Relaxed point defects in ScFe2SiC (Cmcm)

Each is one defect in a periodic cell, named by the atoms that it adds and removes. Nearby atoms may have rearranged, and its site needn't be the most stable one. Unless it was free, the lattice is the bulk crystal's, which may come from another functional.

One interstitial H atom (C12Fe24HSc12Si12, net moment 0.4 μB), relaxed in r2SCAN with the lattice free:
61
Lattice="6.7681 -0.0005 -6.8971 -10.1503 -0.0001 0.002 -10.1504 10.6596 0.0029" pbc="T T T"
H -3.38 3.449 -6.641
Fe -3.379 1.721 -6.543
Fe -0.006 1.74 -6.544
Fe 3.393 1.74 -6.544
Fe -8.454 7.068 -6.542
Fe -5.079 7.078 -6.543
Fe -1.685 7.078 -6.541
Si -5.097 2.516 -5.157
Si -1.665 2.516 -5.151
Si 1.696 2.542 -5.189
Sc -6.761 4.946 -5.182
Sc 0 4.947 -5.182
Si -10.143 7.868 -5.177
Si -6.765 7.872 -5.179
Si -3.384 7.877 -5.182
Sc -11.839 10.267 -5.178
Sc -8.453 10.274 -5.181
Sc -5.075 10.275 -5.175
Sc -3.383 4.98 -5.145
Fe -6.784 1.739 -3.805
Fe -3.384 1.749 -3.809
Fe 0.029 1.704 -3.836
Fe -11.845 7.079 -3.819
Fe -8.45 7.073 -3.818
Fe -5.073 7.073 -3.818
C -3.384 0.008 -3.456
C 3.385 -0.001 -3.453
C -11.839 5.341 -3.451
C -8.453 5.335 -3.459
C -10.144 10.636 -3.463
C -5.076 5.333 -3.45
Fe -8.446 3.598 -3.097
Fe -5.072 3.59 -3.084
Fe -1.703 3.602 -3.095
Fe -13.536 8.927 -3.094
Fe -10.148 8.905 -3.089
Fe -6.76 8.92 -3.093
Si -10.148 2.749 -1.812
Sc -10.147 5.734 -1.753
Sc -8.453 0.373 -1.731
Sc -5.075 0.394 -1.731
Sc -1.691 0.379 -1.739
Si -6.781 2.799 -1.717
Si -3.366 2.799 -1.71
Sc -13.535 5.716 -1.725
Sc -6.763 5.715 -1.732
Si -15.221 8.124 -1.729
Si -11.849 8.126 -1.732
Si -8.449 8.122 -1.732
Fe -11.778 3.604 -0.359
Fe -8.512 3.603 -0.359
Fe -5.077 3.588 -0.369
Fe -16.909 8.922 -0.366
Fe -13.536 8.926 -0.367
Fe -10.15 8.913 -0.374
C -6.766 0.002 -0.01
C -3.38 0.005 -0.008
C -11.847 5.35 -0.009
C -8.449 5.349 -0.01
C -5.074 5.327 -0.009
C -10.149 10.646 -0.007
